Relaxed crystal structures

Cs3AuO (Pm-3m), relaxed in r2SCAN+rVV10:
{"group": "Pm-3m", "cell": {"a": 5.71}, "sites": [["Cs", "3c", 0, 0.5, 0.5], ["Au", "1a", 0, 0, 0], ["O", "1b", 0.5, 0.5, 0.5]]}

CsPbCl3 (Pm-3m), relaxed in r2SCAN+rVV10:
{"group": "Pm-3m", "cell": {"a": 5.627}, "sites": [["Cl", "3c", 0, 0.5, 0.5], ["Cs", "1a", 0, 0, 0], ["Pb", "1b", 0.5, 0.5, 0.5]]}

K3HTe (Pm-3m), relaxed in r2SCAN+rVV10:
{"group": "Pm-3m", "cell": {"a": 5.292}, "sites": [["K", "3c", 0, 0.5, 0.5], ["Te", "1a", 0, 0, 0], ["H", "1b", 0.5, 0.5, 0.5]]}

Cs3HTe (Pm-3m), relaxed in r2SCAN:
{"group": "Pm-3m", "cell": {"a": 5.901}, "sites": [["Cs", "3c", 0, 0.5, 0.5], ["Te", "1a", 0, 0, 0], ["H", "1b", 0.5, 0.5, 0.5]]}

K3AuS (Pm-3m), relaxed in r2SCAN:
{"group": "Pm-3m", "cell": {"a": 5.968}, "sites": [["K", "3c", 0, 0.5, 0.5], ["Au", "1a", 0, 0, 0], ["S", "1b", 0.5, 0.5, 0.5]]}
